Relaxed structures: VSi2 on ZnTe(001)

The contact is strained to fit the semiconductor's face, in one or more orientations, and the learned potential PET-MAD chose the terminations. DFT then relaxed each cell, with the semiconductor's middle held.

A periodic cell with two interfaces (Si76Te50V44Zn42), relaxed in r2SCAN:
212
Lattice="-4.3237 4.3237 0 -12.9711 -12.9711 0 5.5167 2.2686 37.2063" pbc="T T T"
Zn -10.809 -10.809 0.764
Zn -10.809 -6.486 0.764
Zn -6.486 -6.486 0.764
Zn -6.486 -2.162 0.764
Zn -2.162 -2.162 0.764
Zn -2.162 2.162 0.764
Te -15.133 -8.647 2.293
Te -10.809 -8.647 2.293
Te -10.809 -4.324 2.293
Te -6.486 -4.324 2.293
Te -6.486 0 2.293
Te -2.162 0 2.293
Zn -12.971 -8.647 3.822
Zn -8.647 -8.647 3.822
Zn -8.647 -4.324 3.822
Zn -4.324 -4.324 3.822
Zn -4.324 0 3.822
Zn 0 0 3.822
Te -12.971 -10.809 5.35
Te -12.971 -6.486 5.35
Te -8.647 -6.486 5.35
Te -8.647 -2.162 5.35
Te -4.324 -2.162 5.35
Te -4.324 2.162 5.35
Zn -10.831 -10.878 6.764
Zn -2.153 2.063 6.816
Zn -10.794 -6.464 6.934
Zn -6.474 -2.149 6.921
Zn -2.133 -2.109 6.92
Zn -6.454 -6.404 6.956
Te -15.221 -8.692 8.234
Te -10.978 -8.764 8.261
Te -2.308 0.025 8.37
Te -6.561 -4.248 8.465
Te -6.39 0.089 8.608
Te -10.882 -4.39 8.66
Zn -4.337 -3.592 9.708
Zn -0.087 -0.031 9.68
Zn -8.879 -9.322 9.818
Zn -13.162 -8.685 9.805
Zn -9.534 -4.911 10.959
Zn -5.506 0.513 11.18
Te -3.549 -1.347 11.297
Te -0.252 2.116 11.273
Te -9.967 -7.484 11.4
Te -13.626 -6.873 11.708
Te -6.793 -5.903 11.731
Te -6.884 -2.677 11.728
Te -4.132 2.682 11.775
Si -7.442 -0.305 12.786
Si -10.581 -3.909 12.974
V -11.678 -10.626 13.418
V -5.21 -1.162 13.443
V -1.994 -0.914 13.39
V -1.875 2.116 13.405
V -11.581 -7.645 13.456
V -8.431 -7.377 13.55
V -8.261 -4.378 13.456
V -5.399 -4.178 13.454
Si -12.223 -5.398 14.146
Si -8.979 -2.11 14.099
Si -2.459 4.39 14.121
Si -5.726 1.168 14.172
Si -13.219 -9.225 14.641
Si -3.663 -2.536 14.647
Si -3.506 0.512 14.61
Si -0.362 0.69 14.63
Si -10.079 -9.053 14.693
Si -9.975 -5.996 14.722
Si -6.84 -5.765 14.838
Si -6.786 -2.767 14.814
V -7.337 -0.473 15.402
V -4.105 2.76 15.441
V -13.819 -6.986 15.475
V -10.597 -3.725 15.48
Si -11.789 -10.682 16.002
Si -11.53 -7.604 16.026
Si -5.279 -4.175 16.041
Si -5.059 -1.073 16.001
Si -2.078 -0.936 15.983
Si -1.81 2.14 15.983
Si -8.553 -7.457 16.056
Si -8.335 -4.353 16.068
Si -12.201 -5.364 16.701
Si -8.965 -2.099 16.673
Si -5.733 1.151 16.677
Si -2.479 4.373 16.663
V -3.663 -2.544 17.344
V -3.471 0.532 17.338
V -0.41 0.679 17.349
V -10.139 -9.073 17.375
V -9.956 -5.988 17.386
V -6.886 -5.8 17.391
V -6.719 -2.726 17.377
V -0.221 3.752 17.359
Si -7.337 -0.466 18.043
Si -13.831 -6.984 18.09
Si -10.594 -3.736 18.071
Si -4.1 2.765 18.078
Si -11.597 -7.636 18.71
Si -8.492 -7.404 18.719
Si -8.36 -4.382 18.711
Si -5.245 -4.15 18.693
Si -5.117 -1.128 18.689
Si -2.015 -0.903 18.683
Si -1.866 2.109 18.694
Si 1.23 2.324 18.708
V -8.962 -2.103 19.327
V -5.72 1.146 19.333
V -12.214 -5.359 19.352
V -2.482 4.376 19.355
Si -10.165 -9.067 20.007
Si -9.936 -5.963 19.982
Si -6.905 -5.825 19.975
Si -6.689 -2.712 19.967
Si -3.671 -2.566 19.959
Si -3.449 0.538 19.977
Si -0.434 0.664 19.987
Si -0.206 3.762 20.001
Si -9.513 -11.301 20.632
Si -6.264 -8.06 20.613
Si -3.012 -4.798 20.583
Si 0.224 -1.561 20.633
V -11.602 -7.607 21.34
V -8.503 -7.413 21.323
V -8.333 -4.362 21.291
V -5.256 -4.179 21.287
V -5.101 -1.11 21.295
V -2.026 -0.924 21.309
V -1.856 2.121 21.337
V 1.22 2.303 21.348
Si -7.895 -9.666 22.006
Si -4.622 -6.432 21.992
Si -1.403 -3.182 22.013
Si 1.837 0.047 22.037
Si -9.987 -6.013 22.641
Si -6.864 -5.783 22.62
Si -6.71 -2.762 22.628
Si -3.65 -2.535 22.631
Si -10.127 -8.989 22.701
Si -3.496 0.488 22.66
Si -0.389 0.721 22.694
Si -0.247 3.706 22.706
V -6.245 -8.054 23.221
V -3.009 -4.811 23.206
V -9.515 -11.285 23.25
V 0.207 -1.564 23.293
Si -8.291 -4.295 23.851
Si -5.249 -4.221 23.876
Si -5.112 -1.113 23.935
Si -2.082 -1.011 23.879
Si -11.579 -7.533 24.027
Si -8.51 -7.405 23.999
Si -1.85 2.146 24.045
Si 1.216 2.285 24.078
Si -7.933 -9.667 24.549
Si -4.568 -6.393 24.586
Si -1.443 -3.241 24.578
Si 1.846 0.07 24.611
V -9.919 -5.854 25.154
V -6.873 -5.707 25.197
V -3.735 -2.537 25.222
V -0.482 0.59 25.241
V -10.16 -9.013 25.288
V -6.62 -2.876 25.26
V -3.476 0.376 25.271
V -0.203 3.832 25.264
Si -6.527 -8.005 25.784
Si 0.417 -1.614 25.925
Te -4.931 -4.591 26.897
Te -8.407 -4.256 26.891
Te -1.988 -1.169 26.93
Te 3.411 1.842 27.001
Te -5.302 -1.086 27.101
Te -10.02 -7.326 27.375
Te -0.495 2.272 27.369
Zn -2.955 2.257 28.316
Zn -7.496 -1.968 28.601
Zn -7.834 -6.428 28.68
Zn -12.037 -6.512 28.847
Zn 1.575 2.11 28.929
Zn -3.601 -1.908 29.065
Te -7.423 -8.583 30.24
Te -7.427 -4.186 30.306
Te -3.15 -4.173 30.303
Te 1.204 -0.08 30.276
Te -3.164 0.314 30.329
Te 1.197 4.314 30.405
Zn -9.616 -8.541 31.856
Zn -9.616 -4.217 31.856
Zn -5.293 -4.217 31.856
Zn -5.293 0.107 31.856
Zn -0.969 0.107 31.856
Zn -0.969 4.43 31.856
Te -9.616 -6.379 33.385
Te -5.293 -6.379 33.385
Te -5.293 -2.055 33.385
Te -0.969 -2.055 33.385
Te -0.969 2.269 33.385
Te 3.355 2.269 33.385
Zn -11.778 -6.379 34.913
Zn -7.454 -6.379 34.913
Zn -7.454 -2.055 34.913
Zn -3.131 -2.055 34.913
Zn -3.131 2.269 34.913
Zn 1.193 2.269 34.913
Te -7.454 -8.541 36.442
Te -7.454 -4.217 36.442
Te -3.131 -4.217 36.442
Te -3.131 0.107 36.442
Te 1.193 0.107 36.442
Te 1.193 4.43 36.442

A periodic cell with two interfaces (Si72Te54V37Zn48), relaxed in r2SCAN:
211
Lattice="4.3237 4.3237 0 -12.9711 12.9711 0 5.8685 -1.6055 39.8611" pbc="T T T"
Zn 2.162 2.162 0.764
Zn -2.162 6.486 0.764
Zn 2.162 6.486 0.764
Zn -6.486 10.809 0.764
Zn -2.162 10.809 0.764
Zn -6.486 15.133 0.764
Te -2.162 4.324 2.293
Te 2.162 4.324 2.293
Te -6.486 8.647 2.293
Te -2.162 8.647 2.293
Te -10.809 12.971 2.293
Te -6.486 12.971 2.293
Zn 0 4.324 3.822
Zn 4.324 4.324 3.822
Zn -4.324 8.647 3.822
Zn 0 8.647 3.822
Zn -8.647 12.971 3.822
Zn -4.324 12.971 3.822
Te 0 2.162 5.35
Te -4.324 6.486 5.35
Te 0 6.486 5.35
Te -8.647 10.809 5.35
Te -4.324 10.809 5.35
Te -8.647 15.133 5.35
Zn 2.16 2.194 6.874
Zn -2.156 6.494 6.904
Zn 2.167 6.505 6.88
Zn -6.484 10.77 6.876
Zn -2.162 10.766 6.883
Zn -6.487 15.133 6.868
Te -2.152 4.322 8.419
Te 2.147 4.347 8.416
Te -6.518 8.603 8.414
Te -6.44 12.947 8.359
Te -10.886 12.989 8.362
Te -2.225 8.65 8.464
Zn -8.665 12.965 9.747
Zn -0.011 4.277 9.994
Zn 4.279 4.313 9.992
Zn -0.047 8.637 9.95
Zn -4.441 8.655 10.024
Zn -4.325 12.98 9.986
Te -3.858 6.457 11.391
Te 0.485 6.502 11.376
Te -8.73 10.897 11.366
Te -8.57 15.032 11.361
Te 0.294 2.169 11.594
Te -4.612 10.788 11.582
V 2.616 1.723 13.29
V -6.929 11.237 13.291
Si 6.295 3.792 13.801
Si -4.442 6.065 13.849
Si -6.288 13.492 13.793
Si -1.114 2.779 13.885
Si 3.374 3.887 13.943
Si 0.071 6.879 13.86
Si -3.203 10.159 13.884
Si -3.385 13.404 13.945
Si -8.644 12.962 14.319
Si 1.121 3.268 14.59
Si -2.176 6.459 14.575
Si -5.445 9.683 14.583
V 4.98 2.243 15.225
V 1.461 8.508 15.174
V -1.475 8.746 15.171
V -1.781 11.738 15.238
V -4.987 15.04 15.228
V 4.745 5.364 15.28
V 1.765 5.538 15.25
V -4.746 11.91 15.273
Si -0.541 4.868 15.72
Si -3.791 8.068 15.71
Si 2.718 1.613 15.88
Si -7.043 11.339 15.881
Si 6.377 3.725 16.517
Si -0.124 10.213 16.542
Si -6.382 13.553 16.512
Si 3.353 3.835 16.552
Si 0.111 7.049 16.552
Si 3.146 6.998 16.558
Si -3.152 10.267 16.552
Si -3.361 13.441 16.55
V -8.648 12.962 17.136
V 1.093 3.218 17.205
V -2.168 6.467 17.17
V -5.423 9.73 17.203
Si 4.942 2.269 17.808
Si 4.802 5.275 17.83
Si 1.697 5.506 17.795
Si 1.541 8.532 17.779
Si -1.555 8.729 17.774
Si -1.707 11.764 17.789
Si -4.808 11.998 17.826
Si -4.946 15.005 17.805
Si -0.544 4.851 18.404
Si -3.79 8.089 18.411
Si 2.704 1.611 18.471
Si -7.033 11.341 18.473
V 0.095 7.095 19.134
V -0.101 10.163 19.126
V -3.163 10.342 19.139
V 6.396 3.678 19.161
V 3.328 3.865 19.154
V 3.143 6.936 19.152
V -3.332 13.405 19.15
V -6.398 13.597 19.157
Si 1.076 3.235 19.837
Si -2.167 6.466 19.808
Si -8.646 12.962 19.826
Si -5.41 9.715 19.875
Si 4.981 2.217 20.496
Si 4.733 5.336 20.5
Si 1.726 5.479 20.483
Si 1.499 8.555 20.479
Si -1.506 8.692 20.456
Si -1.729 11.792 20.48
Si -4.761 11.951 20.51
Si -4.975 15.061 20.491
V 2.701 1.605 21.127
V -3.775 8.085 21.08
V -7.038 11.35 21.128
V -0.549 4.852 21.151
Si -0.062 10.144 21.73
Si -3.216 10.351 21.727
Si -3.257 13.384 21.729
Si 6.421 3.663 21.779
Si 3.273 3.883 21.76
Si 3.173 6.911 21.786
Si 0.035 7.124 21.769
Si -6.401 13.619 21.764
Si 1.061 3.238 22.425
Si -2.169 6.455 22.409
Si -8.638 12.955 22.377
Si -5.413 9.732 22.556
V -1.59 8.76 23.011
V -1.745 11.732 23.032
V 4.954 2.25 23.079
V 4.765 5.289 23.051
V 1.654 5.519 23.05
V 1.515 8.511 23.068
V -4.709 12.028 23.121
V -4.864 14.983 23.085
Si -3.813 8.059 23.692
Si 2.711 1.593 23.801
Si -7.003 11.411 23.796
Si -0.572 4.849 23.981
Si -0.112 10.127 24.343
Si 6.454 3.566 24.438
Si 3.256 3.952 24.354
Si -3.324 10.299 24.388
Si -3.032 13.398 24.386
Si -6.419 13.711 24.419
Si 3.211 6.805 24.507
Si -0.032 7.198 24.486
V 4.323 0.045 24.938
V 1.139 3.133 25.019
V -2.286 6.574 24.998
Te -2.757 8.911 26.715
Te 5.92 5.22 26.766
Te 1.473 4.994 26.929
Te 1.674 9.125 26.945
Te -2.781 13.95 26.89
Te 5.875 0.983 26.995
Zn -4.897 9.072 28.263
Zn -0.569 9.199 28.319
Zn 3.666 4.856 28.356
Zn -4.87 13.432 28.389
Zn 3.589 0.589 28.473
Zn -0.581 4.876 28.558
Te 8.038 2.699 29.903
Te -4.921 11.271 29.859
Te -0.642 11.334 29.897
Te 3.745 2.748 29.966
Te 3.737 6.985 29.972
Te -0.624 7.094 29.964
Zn -2.804 7.054 31.445
Zn -7.076 11.358 31.417
Zn -2.794 11.36 31.439
Zn 1.566 2.721 31.483
Zn 5.913 2.715 31.481
Zn 1.549 7.053 31.468
Te 5.878 0.537 32.971
Te 1.543 4.887 32.992
Te 5.881 4.877 32.995
Te -2.788 9.21 32.982
Te 1.547 9.219 32.983
Te -2.781 13.526 32.963
Zn 3.707 0.556 34.511
Zn -0.617 4.88 34.511
Zn 3.707 4.88 34.511
Zn -4.941 9.204 34.511
Zn -0.617 9.204 34.511
Zn -4.941 13.528 34.511
Te 3.707 2.718 36.039
Te 8.03 2.718 36.039
Te -0.617 7.042 36.039
Te 3.707 7.042 36.039
Te -4.941 11.366 36.039
Te -0.617 11.366 36.039
Zn 1.545 2.718 37.568
Zn 5.869 2.718 37.568
Zn -2.779 7.042 37.568
Zn 1.545 7.042 37.568
Zn -7.103 11.366 37.568
Zn -2.779 11.366 37.568
Te 5.869 0.556 39.097
Te 1.545 4.88 39.097
Te 5.869 4.88 39.097
Te -2.779 9.204 39.097
Te 1.545 9.204 39.097
Te -2.779 13.528 39.097

A periodic cell with two interfaces (Si72Te54V44Zn49), relaxed in r2SCAN:
219
Lattice="8.6474 0 0 0 12.9711 0 -4.2514 2.1574 40.0185" pbc="T T T"
Zn 2.162 2.162 0.764
Zn 6.486 2.162 0.764
Zn 2.162 6.486 0.764
Zn 6.486 6.486 0.764
Zn 2.162 10.809 0.764
Zn 6.486 10.809 0.764
Te 2.162 4.324 2.293
Te 6.486 4.324 2.293
Te 2.162 8.647 2.293
Te 6.486 8.647 2.293
Te 2.162 12.971 2.293
Te 6.486 12.971 2.293
Zn 0 4.324 3.822
Zn 4.324 4.324 3.822
Zn 0 8.647 3.822
Zn 4.324 8.647 3.822
Zn 0 12.971 3.822
Zn 4.324 12.971 3.822
Te 0 2.162 5.35
Te 4.324 2.162 5.35
Te 0 6.486 5.35
Te 4.324 6.486 5.35
Te 0 10.809 5.35
Te 4.324 10.809 5.35
Zn 6.486 10.814 6.848
Zn 6.489 2.147 6.872
Zn 2.146 2.198 6.884
Zn 2.162 6.451 6.886
Zn 6.498 6.503 6.878
Zn 2.164 10.807 6.901
Te 6.745 4.321 8.412
Te 6.31 8.674 8.368
Te 6.695 12.954 8.363
Te 1.876 4.325 8.452
Te 2.426 8.665 8.522
Te 1.936 12.955 8.528
Zn 4.316 4.268 8.819
Zn -0.005 8.996 9.248
Zn 4.369 12.624 9.244
Te -0.958 1.963 11.314
Te 3.527 2.088 11.326
Te 5.415 6.679 11.309
Zn 3.136 8.827 11.292
Zn 1.276 12.816 11.289
Te 0.968 6.587 11.351
Te -0.04 10.472 11.527
Te 4.464 11.147 11.507
Zn 0.059 4.245 12.425
Zn 4.423 4.405 12.452
V 1.229 1.937 13.193
V 3.251 6.714 13.201
V 5.432 8.59 13.233
V -0.951 13.03 13.236
V 3.35 13.058 13.242
V 5.53 2.033 13.254
V -1.046 6.612 13.255
V 1.128 8.569 13.256
Si 2.238 4.327 13.84
Si 6.566 4.325 13.857
Si 2.243 10.81 13.931
Si 6.565 10.809 13.966
Si -0.996 2.178 14.508
Si 3.314 2.198 14.524
Si 1.166 6.454 14.527
Si 5.479 6.474 14.511
Si -1.039 8.695 14.469
Si 3.293 8.729 14.496
Si 1.191 12.894 14.493
Si 5.519 12.922 14.462
V 0.077 4.335 15.162
V 4.404 4.317 15.164
V 0.08 10.796 15.247
V 4.404 10.825 15.249
Si 1.187 2.121 15.787
Si 5.52 2.126 15.795
Si -1.037 6.524 15.799
Si 3.295 6.529 15.79
Si 1.174 8.636 15.821
Si 5.497 8.645 15.814
Si -1.015 12.977 15.812
Si 3.309 12.986 15.816
Si 2.241 4.325 16.397
Si 6.564 4.325 16.41
Si 2.242 10.812 16.463
Si 6.566 10.811 16.478
V -1.003 2.15 17.14
V 3.319 2.154 17.144
V 1.164 6.495 17.147
V 5.485 6.501 17.141
V -0.999 8.656 17.164
V 3.328 8.655 17.168
V 1.155 12.968 17.166
V 5.482 12.965 17.162
Si 0.079 4.325 17.812
Si 4.403 4.325 17.812
Si 0.083 10.811 17.892
Si 4.401 10.811 17.89
Si 1.134 2.154 18.46
Si 5.457 2.151 18.462
Si -0.974 6.499 18.464
Si 3.349 6.496 18.462
Si 1.148 8.643 18.483
Si 5.47 8.646 18.481
Si -0.987 12.976 18.48
Si 3.336 12.978 18.481
V 2.241 4.325 19.086
V 6.565 4.325 19.086
V 2.241 10.811 19.161
V 6.566 10.811 19.156
Si -0.989 2.158 19.766
Si 3.335 2.158 19.766
Si 1.148 6.492 19.767
Si 5.472 6.492 19.767
Si -0.974 8.64 19.788
Si 3.35 8.639 19.787
Si 1.133 12.983 19.787
Si 5.458 12.982 19.786
Si 0.079 4.325 20.348
Si 4.404 4.325 20.349
Si 0.079 10.811 20.439
Si 4.404 10.811 20.436
V 1.152 2.178 21.085
V 5.478 2.176 21.083
V -0.994 6.475 21.085
V 3.331 6.473 21.084
V 1.167 8.636 21.106
V 5.492 8.637 21.104
V -1.008 12.988 21.106
V 3.315 12.983 21.103
Si -2.084 4.327 21.778
Si 2.243 4.323 21.777
Si -2.08 10.812 21.855
Si 2.24 10.81 21.855
Si -1.015 2.159 22.432
Si 3.308 2.152 22.433
Si 1.175 6.492 22.431
Si 5.498 6.498 22.435
Si 3.304 8.604 22.449
Si 5.503 13.017 22.449
Si -1.022 8.605 22.453
Si 1.182 13.017 22.452
V 0.08 4.325 22.972
V 4.403 4.325 22.978
V 0.08 10.811 23.122
V 4.403 10.811 23.105
Si 1.184 8.668 23.722
Si 5.507 8.678 23.726
Si 3.3 12.943 23.726
Si -1.025 12.955 23.722
Si 1.196 2.219 23.789
Si 5.523 2.223 23.78
Si -1.037 6.432 23.789
Si 3.284 6.428 23.781
Si -2.081 4.329 24.291
Si 2.24 4.321 24.291
Si -2.089 10.813 24.425
Si 2.249 10.809 24.425
V -0.946 2.134 25.019
V 3.386 2.104 25.018
V 1.104 6.517 25.018
V 5.421 6.546 25.018
V -1.036 8.51 25.005
V 3.311 8.506 24.998
V 1.196 13.112 25.006
V 5.495 13.115 24.998
Zn 0.08 10.811 25.853
Zn 4.403 10.811 25.861
Te 0.077 4.324 26.786
Te 4.402 4.324 26.796
Te 1.146 8.471 26.847
Te -0.987 13.15 26.847
Te 5.443 8.478 26.885
Te 3.364 13.143 26.885
Zn 2.229 4.204 28.487
Zn -2.075 4.44 28.488
Zn 2.031 8.636 29.4
Zn -1.88 12.977 29.398
Te 2.195 2.05 29.97
Te -2.048 6.593 29.971
Te -2.084 10.591 30.064
Te 2.233 11.023 30.065
Te -2.131 2.374 30.198
Te 2.278 6.268 30.199
Zn 0.168 2.215 31.616
Zn 4.227 2.195 31.617
Zn -0.021 6.426 31.617
Zn 4.569 6.445 31.617
Zn 0.074 10.806 31.618
Zn 4.398 10.806 31.601
Te 0.076 8.622 33.137
Te 4.398 8.629 33.134
Te 0.07 12.99 33.137
Te 4.396 12.982 33.134
Te 0.073 4.321 33.187
Te 4.396 4.32 33.175
Zn -2.09 4.319 34.668
Zn 2.234 4.319 34.668
Zn -2.09 8.643 34.668
Zn 2.234 8.643 34.668
Zn -2.09 12.967 34.668
Zn 2.234 12.967 34.668
Te -2.09 2.157 36.197
Te 2.234 2.157 36.197
Te -2.09 6.481 36.197
Te 2.234 6.481 36.197
Te -2.09 10.805 36.197
Te 2.234 10.805 36.197
Zn 0.072 2.157 37.725
Zn 4.396 2.157 37.725
Zn 0.072 6.481 37.725
Zn 4.396 6.481 37.725
Zn 0.072 10.805 37.725
Zn 4.396 10.805 37.725
Te 0.072 4.319 39.254
Te 4.396 4.319 39.254
Te 0.072 8.643 39.254
Te 4.396 8.643 39.254
Te 0.072 12.967 39.254
Te 4.396 12.967 39.254
